Relaxed surfaces of TiRuO4 (Cmmm)

Miller indices refer to the conventional cell with roughly a = 6.5 Å, b = 6.4 Å, c = 3.0 Å. A slab's termination, or an adsorbate's site, needn't be the most stable one. Unless it was free, the lattice is the bulk crystal's, which may come from another functional.

A (100) slab with OH added as an adsorbate (HO25Ru6Ti6), relaxed in RPBE with the first 22 atoms held:
38
Lattice="6.1225 0 0 0 6.5576 0 0 0 23.8482" pbc="T T F"
O 0 0 6.128
O 3.061 0 6.128
O 1.531 2.056 7.224
O 4.592 2.056 7.224
O 1.531 4.502 7.224
O 4.592 4.502 7.224
Ru 1.531 0 7.265
Ru 4.592 0 7.265
Ti 0 3.279 7.535
Ti 3.061 3.279 7.535
O 0 0 8.609
O 3.061 0 8.609
O 0 3.279 9.357
O 3.061 3.279 9.357
Ti 0 0 10.674
Ti 3.061 0 10.674
O 1.531 1.266 10.674
O 4.592 1.266 10.674
Ru 1.531 3.279 10.674
Ru 4.592 3.279 10.674
O 1.531 5.291 10.674
O 4.592 5.291 10.674
O 0 3.278 11.853
O 3.061 3.271 11.96
O 0 0.012 12.715
O 3.061 0.012 12.715
Ti 3.061 3.291 13.773
O 1.548 4.518 14.044
O 4.575 4.518 14.044
Ru 1.535 0.006 14.054
Ru 4.587 0.006 14.054
O 1.546 2.046 14.094
O 4.577 2.045 14.095
Ti 6.122 3.279 14.369
O 0 6.53 15.194
O 3.061 6.541 15.199
O 6.122 3.396 16.18
H 0.009 4.233 16.673
